Relaxed structures: Fm-3m Au(111) on P63/mmc Pt2B(0001)

1 cell of Au(111) on 1 of Pt2B(0001), with [01-1] along [11-20]; the film is strained by +0.5% and +0.5% in the plane and −0.8% along its normal. The learned potential PET-MAD placed the film on the substrate, for up to three pairs of terminations. DFT then relaxed up to 6 Å on each side of the interface, with the rest of the substrate held and the rest of the film rigid, and the same atoms of each slab alone.

The slab of P63/mmc Pt2B(0001) alone (3 B and 6 Pt atoms), relaxed in r2SCAN+rVV10:
9
Lattice="2.9233 0 0 -1.4616 2.5316 0 0 0 26.88" pbc="T T F"
Pt 0.002 1.683 6.888
B 1.467 0.843 8.23
Pt 0.004 1.691 9.683
Pt 1.462 0.844 12.057
B 0 1.688 13.443
Pt 1.462 0.844 14.829
Pt 0.02 1.679 17.196
B 1.469 0.842 18.655
Pt 0.025 1.676 20.01
